Relaxed structures: amorphous SiO2/HfO2 with an oxide layer of 50% Bi and 50% Ta

Each slab has the added oxide between SiO2 below and HfO2 above. Learned potentials melted, quenched and relaxed it. DFT then relaxed only its middle, for up to 12 steps.

A slab (Bi4Hf24O112Si24Ta4), relaxed in r2SCAN:
168
Lattice="10.5 0 0 0 10.5 0 0 0 30" pbc="T T F"
O 3.506 0.895 5.305
O 6.03 0.002 5.433
O 8.492 1.073 5.533
O 0.724 1.404 5.456
O 3.828 8.836 5.744
Si 4.524 10.298 5.968
Si 2.151 1.126 6.188
Si 9.848 1.529 6.313
O 1.508 7.546 6.306
Si 7.138 0.727 6.378
O 4.62 3.964 6.418
O 7.426 4.479 6.362
O 1.972 4.996 6.514
O 9.909 5.659 6.596
O 9.697 3.078 6.719
Si 2.565 8.672 6.789
O 6.497 2.115 6.949
O 1.912 10.171 6.91
Si 6.124 3.7 7.02
Si 0.924 6.165 6.98
O 2.488 2.455 7.084
Si 3.104 3.962 7.085
Si 8.919 4.444 7.067
O 4.598 0.019 7.606
O 9.974 0.565 7.626
O 7.571 10.186 7.562
O 3.237 8.404 8.263
Si 8.942 10.105 8.444
O 3.309 4.565 8.55
O 0.801 6.593 8.549
O 6.092 4.233 8.564
O 8.658 4.427 8.686
O 9.435 8.549 8.678
Si 4.135 9.627 8.891
O 6.917 6.547 9.346
Si 7.251 4.962 9.39
O 5.5 8.885 9.446
Si 10.429 7.55 9.533
O 8.785 0.215 9.944
O 0.886 3.938 9.928
Si 2.519 4.073 9.885
O 3.737 0.162 10.062
O 2.944 2.552 10.201
Si 6.112 7.644 10.289
O 9.54 6.506 10.388
O 0.933 8.412 10.461
O 7.022 4.448 10.942
O 4.798 6.918 10.899
Si 3.862 1.506 10.985
O 9.339 2.603 10.954
O 2.815 5.154 11.002
O 5.218 2.423 11.21
Si 8.926 1.06 11.288
Si 0.194 3.431 11.291
O 7.17 8.062 11.444
Si 5.88 3.753 11.913
Si 3.846 6.046 11.855
O 7.553 1.01 12.108
O 1.132 2.392 12.16
Bi 8.588 6.615 12.166
O 9.986 0.511 12.419
O 3.442 0.903 12.445
O 10.418 4.64 12.4
O 4.858 4.883 12.473
Bi 1.448 8.547 12.47
O 2.929 6.992 12.778
O 10.087 7.798 13.121
O 6.649 3.176 13.224
Si 0.359 1.554 13.348
Si 6.922 1.596 13.46
O 5.683 0.607 13.75
Si 4.119 0.972 13.935
Si 0.299 4.283 13.987
O 10.133 2.775 14.175
O 1.873 4.178 14.243
O 1.08 0.594 14.401
O 4.035 2.464 14.493
O 7.763 1.503 14.851
O 10.197 5.37 15.023
O 3.571 10.398 15.022
O 3.963 5.839 15.311
Bi 8.312 7.714 15.256
Hf 3.305 3.931 15.557
O 7.006 6.071 15.61
Bi 1.989 0.316 16.27
O 7.603 9.419 16.308
Ta 7.425 0.731 16.546
O 2.272 2.474 16.748
O 5.403 3.868 16.706
Ta 3.466 6.81 16.803
O 2.1 8.074 16.939
Ta 6.943 4.86 16.998
O 2.056 5.189 16.953
Hf 10.482 5.459 17.044
O 9.283 7.182 17.012
O 8.77 4.297 17.087
O 5.071 7.717 17.166
O 5.933 1.227 17.507
O 8.838 1.335 17.519
O 6.648 5.968 18.494
O 0.221 4.085 18.709
Hf 2.04 2.901 18.755
O 0.363 6.649 18.797
O 3.558 6.564 18.779
O 0.198 9.225 18.799
O 3.8 3.937 18.89
O 7.137 8.527 18.865
O 3.782 9.077 18.924
O 7.176 3.449 18.953
O 3.331 1.404 19.145
Hf 5.29 2.464 19.075
Hf 9.165 2.563 19.144
Hf 9.046 7.948 19.083
Ta 5.436 7.839 19.153
Hf 1.924 8.062 19.206
O 0.606 1.582 19.278
O 8.812 6.299 20.216
O 5.517 1.148 20.431
O 8.869 1.142 20.379
Hf 7.14 5.026 20.369
Hf 0.241 5.324 20.424
Hf 3.686 5.262 20.427
Hf 3.976 10.429 20.449
Hf 10.459 10.475 20.441
O 5.456 6.407 20.537
O 1.922 3.929 20.737
O 1.962 6.558 20.692
O 5.41 3.88 20.833
O 9.034 3.897 20.807
O 5.303 8.929 20.815
O 9.195 8.926 20.831
O 1.946 9.445 20.77
O 0.214 5.036 22.504
O 3.699 5.037 22.504
O 7.203 5.035 22.5
O 0.212 10.287 22.508
O 3.707 10.285 22.512
O 7.211 10.286 22.513
O 0.213 2.51 22.706
O 3.71 2.509 22.704
O 7.215 2.51 22.701
O 0.207 7.761 22.699
O 3.706 7.76 22.705
O 7.208 7.76 22.696
Hf 1.961 3.627 22.992
Hf 5.46 3.626 22.986
Hf 8.964 3.624 22.988
Hf 1.956 8.877 22.992
Hf 5.458 8.877 22.996
Hf 8.959 8.877 22.992
Hf 0.213 1.038 24.096
Hf 3.712 1.04 24.095
Hf 7.213 1.043 24.095
Hf 0.207 6.291 24.089
Hf 3.704 6.288 24.089
Hf 7.206 6.29 24.084
O 1.963 2.189 24.522
O 5.464 2.189 24.515
O 8.962 2.19 24.522
O 1.957 4.997 24.466
O 5.454 4.997 24.455
O 8.957 4.999 24.456
O 1.953 7.44 24.519
O 5.458 7.437 24.517
O 8.954 7.439 24.516
O 1.959 10.246 24.467
O 5.461 10.247 24.468
O 8.966 10.247 24.465

A slab (Bi4Hf24O112Si24Ta4), relaxed in r2SCAN:
168
Lattice="10.5 0 0 0 10.5 0 0 0 30" pbc="T T F"
O 4.682 3.587 5.402
O 3.889 1.062 5.487
O 7.399 4.626 5.514
O 5.248 6.187 5.48
O 4.439 8.883 5.577
O 2.062 2.992 5.839
O 0.279 1.008 5.919
Si 5.783 4.693 5.898
Si 3.622 2.554 6.125
O 9.86 3.636 6.09
O 9.553 6.292 6.248
O 8.658 9.953 6.175
Si 5.192 7.603 6.274
Si 4.602 10.347 6.284
Si 0.587 2.57 6.411
Si 8.778 4.847 6.415
O 6.201 0.14 6.451
O 6.732 8.081 6.551
O 0.325 8.695 6.686
Si 10.162 10.208 6.716
Si 7.301 9.563 6.954
Si 10.303 7.266 7.34
O 5.727 4.439 7.49
O 4.367 7.405 7.645
O 3.867 2.398 7.745
O 4.069 10.345 7.829
O 0.714 2.523 8.027
O 8.222 4.952 7.961
O 1.017 6.368 7.956
O 10.142 0.188 8.27
Si 6.739 4.906 8.648
O 9.318 7.638 8.584
O 7.586 9.566 8.557
Si 4.22 1.172 8.771
Si 10.347 1.604 9.038
Si 4.479 6.776 9.118
O 6.001 6.22 9.223
O 3.197 5.75 9.271
O 8.872 2.251 9.394
Si 1.615 6.092 9.418
O 5.666 1.21 9.502
Si 8.605 8.685 9.577
O 3.085 1.263 9.885
O 6.882 3.927 9.883
O 0.811 4.867 10.113
O 1.301 7.42 10.275
O 4.291 7.7 10.416
O 0.469 1.473 10.533
O 9.899 9.276 10.463
Si 8.05 3.061 10.557
O 7.697 7.892 10.693
O 2.196 9.669 10.99
Si 6.07 0.937 11.062
Si 0.843 8.76 11.05
Si 3.076 0.5 11.308
O 6.969 10.147 11.34
O 9.085 4.053 11.363
O 7.117 2.111 11.517
Si 0.129 4.58 11.552
O 4.641 0.581 11.804
Si 6.97 8.657 11.942
Si 4.429 7.138 11.95
Si 0.764 1.806 12.11
O 5.058 5.674 12.223
O 0.905 3.399 12.311
O 2.25 1.262 12.441
O 0.392 5.851 12.519
O 5.497 8.245 12.483
O 0.666 8.399 12.636
O 2.947 7.093 12.667
O 10.165 1.203 13.121
Si 1.363 7.025 13.155
O 7.873 8.576 13.275
Bi 4.5 4.991 14.184
O 1.4 6.802 14.739
O 1.464 2.014 14.906
O 5.93 3.653 14.963
O 5.483 6.595 15.045
Ta 10.098 1.435 15.073
Ta 7.909 8.868 15.141
O 8.929 10.423 15.326
O 9.263 2.983 15.388
Bi 8.46 5.155 15.546
O 8.633 7.366 15.806
Bi 1.546 5.005 15.878
O 6.31 9.133 15.979
O 3.789 2.872 16.358
Ta 2.379 1.573 16.542
Bi 4.579 7.871 16.468
O 3.329 0.067 16.758
O 0.401 0.871 16.823
Ta 5.7 3.152 16.815
O 10.21 5.391 16.844
O 3.272 5.816 16.769
O 6.779 1.703 16.885
O 7.007 4.749 17.012
O 2.137 1.868 18.404
O 5.227 6.88 18.378
O 5.148 4.226 18.53
O 8.634 9.603 18.549
O 5.058 1.678 18.594
O 1.649 4.396 18.605
O 1.606 6.887 18.646
O 8.702 1.574 18.653
O 8.614 6.815 18.654
O 5.185 9.617 18.651
Hf 10.306 0.306 18.82
Hf 6.928 0.531 18.788
O 1.677 9.763 18.823
O 8.703 4.342 18.896
Hf 3.318 5.693 18.859
Hf 6.996 5.593 18.984
Hf 10.366 5.676 18.99
Hf 3.504 0.323 19.052
Hf 8.618 8.272 20.138
O 0.1 1.824 20.189
Hf 8.761 2.903 20.202
Hf 1.741 3.044 20.163
Hf 5.129 2.977 20.221
Hf 1.629 8.255 20.175
Hf 5.216 8.262 20.175
O 6.898 1.872 20.318
O 3.471 7.135 20.285
O 6.86 7.104 20.409
O 10.374 7.137 20.438
O 3.41 1.808 20.532
O 0.016 4.356 20.649
O 3.445 4.403 20.556
O 6.796 4.393 20.628
O 10.324 9.64 20.585
O 6.933 9.675 20.569
O 3.483 9.598 20.668
O 1.669 3.238 22.298
O 5.167 3.238 22.297
O 8.662 3.24 22.3
O 1.678 8.488 22.294
O 5.179 8.488 22.298
O 8.674 8.49 22.294
O 1.671 0.517 22.488
O 5.172 0.516 22.494
O 8.671 0.52 22.491
O 1.672 5.767 22.492
O 5.174 5.767 22.494
O 8.673 5.767 22.493
Hf 3.422 4.654 22.778
Hf 6.921 4.652 22.782
Hf 10.421 4.654 22.78
Hf 3.421 9.903 22.777
Hf 6.922 9.903 22.781
Hf 10.421 9.905 22.773
Hf 1.668 1.989 23.881
Hf 5.168 1.991 23.883
Hf 8.668 1.99 23.884
Hf 1.675 7.241 23.88
Hf 5.176 7.24 23.884
Hf 8.675 7.241 23.881
O 10.424 8.536 24.247
O 3.416 0.846 24.303
O 6.92 0.843 24.308
O 10.421 0.842 24.305
O 3.417 3.288 24.255
O 6.912 3.285 24.258
O 10.414 3.285 24.254
O 3.424 6.097 24.303
O 6.926 6.093 24.309
O 10.425 6.095 24.308
O 3.426 8.539 24.255
O 6.927 8.537 24.257

A slab (Bi4Hf24O112Si24Ta4), relaxed in r2SCAN:
168
Lattice="10.5 0 0 0 10.5 0 0 0 30" pbc="T T F"
O 6.337 0.711 5.429
O 6.951 3.549 5.36
O 4.456 2.57 5.73
O 8.089 6.135 5.685
O 9.718 8.455 5.742
Si 6.037 2.273 5.871
O 7.079 8.586 5.912
O 1.895 8.942 5.894
O 0.237 0.528 6.037
Si 7.242 4.876 6.332
Si 8.378 7.651 6.277
Si 0.393 9.435 6.336
O 2.039 2.406 6.367
O 3.613 6.975 6.421
O 4.548 9.423 6.401
Si 6.135 9.835 6.351
O 5.799 5.492 6.726
Si 3.227 8.515 6.749
Si 0.662 1.818 6.943
O 9.952 2.892 6.858
Si 3.451 2.865 6.986
O 3.433 4.455 7.268
Si 4.321 5.8 7.292
O 6.229 2.314 7.469
O 8.01 4.345 7.677
O 6.647 10.227 7.848
O 8.595 7.397 7.865
O 0.296 9.447 7.949
Si 8.977 3.139 8.14
O 2.76 8.645 8.323
O 3.767 2.085 8.403
Si 6.831 1.205 8.469
O 0.946 1.65 8.554
O 8.358 1.677 8.572
O 4.397 6.359 8.788
Si 1.286 8.733 9.01
O 0.512 7.299 9.187
Si 9.381 7.16 9.28
O 9.904 3.466 9.44
Si 0.82 2.754 9.742
O 5.896 1.241 9.803
Si 4.332 1.7 9.859
O 1.985 3.875 9.884
O 9.06 5.738 9.983
Si 3.999 6.911 10.29
O 1.125 9.688 10.334
O 8.919 8.282 10.376
O 3.342 0.588 10.501
O 2.653 7.712 10.739
O 4.279 2.986 10.81
O 5.245 7.863 10.792
O 0.954 1.776 11.031
Si 1.84 0.422 11.092
Si 3.132 4.094 11.056
O 3.85 5.508 11.084
Si 8.955 5.106 11.499
O 7.702 4.128 11.641
Si 8.789 8.05 11.973
O 10.283 4.311 12.084
Si 5.821 8.001 12.306
O 2.366 3.888 12.449
O 8.849 6.475 12.39
O 7.324 8.625 12.398
O 1.893 10.471 12.665
O 5.807 6.493 12.825
Bi 1.709 8.278 12.758
O 9.981 8.717 12.872
Si 0.916 3.84 13.146
Bi 6.901 2.93 13.187
O 5.067 3.85 13.201
O 4.856 8.955 13.23
O 0.807 2.313 13.71
O 4.1 0.874 14.1
Ta 5.197 5.407 14.275
O 3.342 5.959 14.303
O 0.916 4.857 14.404
Si 4.383 9.837 14.514
Ta 2.207 1.306 14.57
O 7.132 4.505 14.617
O 7.857 10.192 14.84
O 2.847 9.406 14.916
Si 1.976 5.809 15.191
O 1.267 7.273 15.21
Bi 8.785 8.358 15.223
O 5.97 6.899 15.329
O 2.798 2.76 15.475
O 6.266 1.965 15.762
O 5.319 9.672 15.859
O 1.225 0.633 15.996
O 4.902 4.486 16.061
Ta 7.013 0.431 16.374
O 10.248 9.248 16.361
Hf 1.753 8.734 16.618
O 2.328 5.284 16.683
Bi 6.838 3.991 16.785
O 8.738 1.183 16.904
Hf 5.634 7.764 17.002
O 7.482 8.867 17.099
Hf 3.423 3.464 17.303
O 3.587 7.688 17.263
Ta 10.428 0.617 17.584
O 6.95 6.117 17.668
O 0.926 7.422 18.026
O 3.281 1.669 18.06
O 1.492 9.951 18.279
O 6.569 0.502 18.372
O 5.19 3.757 18.405
O 0.575 2.026 18.52
Hf 2.542 6.342 18.659
O 2.302 4.305 18.918
O 9.587 10.086 19.034
O 5.909 8.159 19.056
Hf 7.705 9.339 19.143
O 9.317 4.579 19.299
Hf 8.012 6.027 19.349
O 8.933 7.736 19.672
Hf 2.399 1.108 19.79
O 2.629 8.073 19.794
Hf 0.583 8.503 19.805
O 4.171 6.128 19.948
Hf 0.581 4.253 20.122
Hf 5.598 1.125 20.205
O 4.061 10.243 20.175
Hf 4.995 4.237 20.354
O 1.155 6.159 20.45
Hf 4.468 8.228 20.445
O 4.013 2.433 20.469
O 6.559 2.844 20.694
O 6.68 5.847 20.708
O 1.428 2.615 20.812
O 6.751 9.941 20.771
O 1.371 10.025 20.776
O 0.156 1.007 22.369
O 5.404 1.008 22.376
O 0.156 4.508 22.37
O 5.405 4.507 22.376
O 0.156 8.007 22.371
O 5.406 8.007 22.375
O 2.683 1.002 22.571
O 7.931 1.003 22.571
O 2.683 4.503 22.569
O 7.932 4.504 22.57
O 2.684 8.003 22.567
O 7.934 8.002 22.571
Hf 1.571 2.753 22.854
Hf 6.819 2.753 22.86
Hf 1.57 6.253 22.853
Hf 6.82 6.253 22.86
Hf 1.571 9.753 22.855
Hf 6.82 9.752 22.86
Hf 4.156 1.001 23.96
Hf 9.408 1.002 23.955
Hf 4.155 4.502 23.96
Hf 9.407 4.502 23.956
Hf 4.155 8.001 23.958
Hf 9.408 8.001 23.957
O 0.203 2.754 24.326
O 5.452 2.754 24.334
O 0.204 6.255 24.328
O 5.451 6.255 24.333
O 0.203 9.756 24.327
O 5.451 9.754 24.332
O 3.01 2.753 24.382
O 8.263 2.753 24.382
O 3.01 6.252 24.381
O 8.262 6.252 24.384
O 3.011 9.752 24.382
O 8.263 9.752 24.383

A slab (Bi4Hf24O112Si24Ta4), relaxed in r2SCAN:
168
Lattice="10.5 0 0 0 10.5 0 0 0 30" pbc="T T F"
O 7.549 8.555 5.34
O 9.002 6.321 5.521
O 10.416 8.448 5.476
O 5.518 10.246 5.684
O 6.22 2.295 5.871
Si 8.935 7.883 5.881
O 3.552 1.296 5.981
O 8.865 1.651 6.064
O 2.024 6.709 6.133
O 2.268 9.375 6.093
O 0.997 1.225 6.21
O 8.237 4.099 6.331
O 0.493 4.634 6.279
Si 5.123 1.172 6.362
Si 1.264 8.144 6.38
Si 6.49 9.203 6.419
Si 9.44 5.14 6.549
Si 2.34 0.419 6.615
Si 7.66 2.62 6.583
Si 10.136 1.412 7.035
Si 1.809 5.321 7
O 3.163 4.462 7.302
O 5.609 8.139 7.274
O 8.773 8.165 7.489
O 7.305 10.165 7.467
O 9.89 0.076 7.913
O 0.75 8.021 7.929
O 5.156 1.197 7.999
O 9.471 5.821 8.027
O 10.246 2.674 8.063
O 2.434 0.303 8.225
O 7.465 2.416 8.187
Si 8.641 9.618 8.191
O 1.423 5.681 8.553
O 5.323 3.706 8.7
Si 4.047 4.688 8.694
O 4.529 6.225 8.706
Si 0.167 6.698 8.726
Si 5.025 7.752 8.75
Si 6.013 2.256 8.896
O 3.753 8.69 9.166
Si 3.042 10.092 9.561
Si 10.189 2.624 9.728
O 8.344 9.443 9.746
O 6.228 7.788 9.825
O 3.35 4.432 10.127
O 0.987 3.425 10.2
O 10.261 7.155 10.197
O 10.299 1.106 10.292
O 4.136 0.385 10.445
O 6.259 1.787 10.406
O 8.894 3.307 10.424
O 1.807 9.893 10.579
Si 7.248 8.698 10.667
Si 2.225 3.865 11.117
Si 0.549 0.115 11.318
Si 5.491 0.678 11.291
O 6.36 9.787 11.431
Si 9.77 7.829 11.592
O 8.123 7.755 11.663
O 10.133 9.378 11.786
O 2.803 2.555 11.889
Si 8.447 3.61 11.969
O 7.038 4.406 12.013
O 1.684 5.032 12.134
O 0.956 0.939 12.643
O 9.616 4.549 12.618
O 5.245 1.053 12.812
O 10.456 6.996 12.771
O 8.353 2.258 12.86
Si 0.372 5.448 13.024
Bi 5.936 5.757 13.118
Si 2.196 1.811 13.225
O 4.207 4.619 13.415
Bi 4.497 9.835 13.91
O 3.024 0.758 14.163
O 1.908 3.02 14.227
O 0.837 5.382 14.579
Bi 7.61 2.366 14.804
Ta 2.943 4.598 14.83
O 6.768 5.28 14.94
O 5.864 0.101 15.321
O 9.394 3.426 15.38
O 3.466 6.388 15.437
O 8.49 0.573 15.539
O 4.098 3.75 16.049
O 3.396 9.251 15.969
O 0.799 0.529 16.068
Ta 10.333 4.614 16.386
O 5.935 7.929 16.433
O 1.76 4.335 16.573
Bi 2.82 0.665 16.71
O 9.088 6.074 16.707
O 8.449 8.81 16.744
Ta 6.673 9.692 16.748
Hf 6.963 5.752 16.86
Ta 9.74 10.462 16.9
Hf 3.871 7.551 16.999
O 7.212 3.956 17.634
O 0.242 8.977 17.728
O 5.079 5.849 17.791
Hf 3.419 4.41 17.851
O 2.501 6.32 17.919
O 7.755 0.362 18.008
O 10.148 3.771 18.018
O 5.369 10.01 18.079
Hf 9.228 7.572 18.379
O 10.152 0.884 18.542
O 2.614 10.096 18.605
O 7.327 6.821 18.668
O 2.233 3.006 18.864
O 4.863 3.041 18.892
O 0.11 6.438 19.016
O 4.003 7.884 19.251
Hf 6.821 3.171 19.374
Hf 0.894 9.924 19.561
Hf 0.204 2.985 19.759
Hf 1.914 6.425 19.835
Hf 5.524 6.555 19.827
O 9.221 9.107 19.762
Hf 8.309 0.391 19.9
O 8.691 2.407 19.931
Hf 4.635 9.81 19.927
O 3.683 5.158 19.962
O 6.483 1.108 20.376
Hf 3.544 2.875 20.415
O 3.752 1.005 20.504
O 1.024 1.27 20.531
O 6.48 4.775 20.455
O 1.496 8.285 20.516
O 6.129 8.409 20.517
O 1.132 4.622 20.55
O 5.021 3.025 22.133
O 10.274 3.029 22.123
O 5.023 6.522 22.133
O 10.274 6.521 22.123
O 5.026 10.022 22.131
O 10.277 10.021 22.123
O 2.301 3.017 22.325
O 7.548 3.021 22.328
O 2.301 6.517 22.327
O 7.55 6.52 22.329
O 2.304 10.018 22.322
O 7.551 10.02 22.324
Hf 1.191 1.266 22.607
Hf 6.438 1.269 22.617
Hf 1.188 4.767 22.61
Hf 6.436 4.771 22.618
Hf 1.191 8.266 22.608
Hf 6.439 8.271 22.616
Hf 3.772 3.016 23.717
Hf 9.026 3.02 23.711
Hf 3.773 6.516 23.717
Hf 9.027 6.518 23.712
Hf 3.774 10.016 23.715
Hf 9.027 10.018 23.709
O 2.627 1.265 24.138
O 5.069 1.27 24.088
O 7.882 1.269 24.138
O 10.321 1.272 24.077
O 2.626 4.765 24.14
O 5.067 4.771 24.091
O 7.879 4.77 24.141
O 10.32 4.772 24.084
O 2.627 8.268 24.139
O 5.069 8.269 24.088
O 7.881 8.271 24.139
O 10.321 8.269 24.079

A slab (Bi4Hf24O112Si24Ta4), relaxed in r2SCAN:
168
Lattice="10.5 0 0 0 10.5 0 0 0 30" pbc="T T F"
O 5.884 4.93 5.37
O 6.747 2.186 5.456
O 7.482 9.965 5.522
O 4.007 6.961 5.655
O 6.456 7.503 5.668
O 4.28 2.982 5.819
O 2.395 1.121 5.938
O 2.08 8.963 5.863
Si 5.82 3.424 6.026
O 1.711 3.65 6.022
O 1.597 6.34 5.992
Si 5.43 6.338 6.098
Si 7.099 0.85 6.323
Si 2.645 7.499 6.344
Si 7.484 8.54 6.334
O 9.919 5.189 6.442
O 8.898 7.745 6.381
Si 2.865 2.581 6.459
Si 1.023 4.974 6.633
Si 1.762 10.338 6.693
O 0.201 0.15 7.022
O 5.765 0.5 7.222
O 8.332 1.097 7.343
Si 9.241 6.435 7.271
O 6.34 3.605 7.567
O 5.428 6.012 7.713
O 2.886 7.628 7.949
O 7.07 8.876 7.882
O 7.943 5.783 7.962
O 3.097 2.569 8.058
O 2.472 10.2 8.137
Si 9.657 0.679 8.153
O 1.308 4.886 8.235
Si 6.574 5.019 8.35
O 10.321 6.966 8.392
Si 6.027 9.979 8.473
O 10.076 2.051 8.947
Si 3.154 8.936 8.871
O 4.735 9.194 9.001
Si 0.516 5.822 9.32
O 9.552 9.999 9.261
Si 3.174 3.131 9.552
O 6.699 0.248 9.694
O 3.607 4.641 9.839
O 6.473 4.991 9.954
O 9.855 4.99 10.115
O 1.693 3.074 10.247
Si 0.419 2.069 10.337
O 2.463 9.043 10.316
O 4.155 2.101 10.372
O 1.595 6.337 10.364
O 4.088 7.122 10.62
Bi 6.238 7.379 10.554
O 8.449 7.869 10.568
Si 9.224 9.227 10.689
Si 3.119 5.91 10.776
O 1.096 0.738 10.929
Si 6.832 0.005 11.31
Si 1.483 9.725 11.348
O 9.999 2.74 11.486
O 0.112 8.933 11.512
Si 9.654 4.34 11.57
O 8.422 10.352 11.599
Si 4.881 2.098 11.805
O 5.938 9.284 11.778
O 6.341 1.449 11.923
O 8.165 4.366 12.194
O 5.009 3.627 12.335
O 2.998 5.458 12.345
O 6.172 6.432 12.639
O 0.122 4.975 12.689
Ta 6.471 4.694 12.816
O 2.251 9.734 12.815
O 3.928 1.387 12.912
Bi 1.87 3.864 12.913
Ta 3.357 0.012 14.087
O 5.191 10.019 14.596
O 6.542 4.281 14.706
O 1.737 4.614 14.883
O 2.379 1.346 15.107
O 2.666 9.352 15.533
O 10.323 0.154 15.62
Bi 0.598 6.991 15.758
Si 6.149 9.676 15.825
O 7.475 0.15 15.967
O 6.687 8.144 16.035
O 8.405 2.842 16.139
Bi 2.283 3.373 16.424
O 9.08 6.944 16.367
Ta 9.038 1.072 16.516
Ta 6.824 3.815 16.556
Hf 1.645 0.055 16.674
O 5.297 2.742 16.811
Si 7.593 7.099 16.901
O 6.842 5.669 16.997
O 0.523 2.126 17.128
O 0.974 5.482 17.152
O 5.263 9.935 17.178
O 0.717 8.695 17.323
O 3.149 1.093 17.618
Hf 4.952 1.34 18.285
O 9.229 0.756 18.354
O 7.123 3.419 18.528
O 7.491 7.689 18.484
O 6.725 0.349 18.941
Hf 5.785 8.929 18.918
O 1.896 3.623 18.997
O 1.266 0.135 19.084
Hf 0.725 5.372 19.084
O 1.956 7.09 19.138
Hf 0.295 2.13 19.203
O 9.769 3.97 19.297
Hf 0.581 8.611 19.298
O 4.655 7.467 19.358
O 9.889 6.846 19.485
O 4.29 10.082 19.585
O 4.082 2.063 20.011
Hf 7.962 3.574 20.269
O 9.359 9.172 20.321
Hf 8.07 0.344 20.365
Hf 8.222 7.352 20.433
Hf 2.761 0.303 20.482
O 4.214 5.189 20.455
O 9.309 1.908 20.571
Hf 3.307 6.917 20.605
Hf 3.092 3.658 20.661
O 7.488 5.499 20.838
O 6.83 8.911 20.806
O 1.591 1.983 20.924
O 1.958 8.93 20.915
O 6.858 1.984 20.967
O 1.683 5.36 20.963
O 5.122 0.206 22.522
O 10.371 0.209 22.52
O 5.118 3.696 22.524
O 10.367 3.696 22.53
O 5.12 7.196 22.517
O 10.369 7.195 22.519
O 2.396 0.199 22.711
O 7.646 0.202 22.718
O 2.392 3.695 22.724
O 7.643 3.699 22.727
O 2.392 7.193 22.708
O 7.643 7.2 22.715
Hf 1.276 1.946 23.01
Hf 6.527 1.95 23.012
Hf 1.275 5.443 23.009
Hf 6.528 5.448 23.006
Hf 1.28 8.947 22.997
Hf 6.53 8.95 23.005
Hf 3.862 0.196 24.101
Hf 9.115 0.2 24.105
Hf 3.863 3.694 24.107
Hf 9.111 3.698 24.113
Hf 3.86 7.193 24.096
Hf 9.112 7.199 24.102
O 2.712 1.942 24.536
O 5.152 1.948 24.481
O 7.964 1.948 24.54
O 10.403 1.946 24.483
O 2.713 5.449 24.532
O 5.151 5.447 24.473
O 7.962 5.454 24.535
O 10.402 5.451 24.481
O 2.713 8.944 24.522
O 5.151 8.947 24.469
O 7.964 8.949 24.533
O 10.403 8.95 24.464
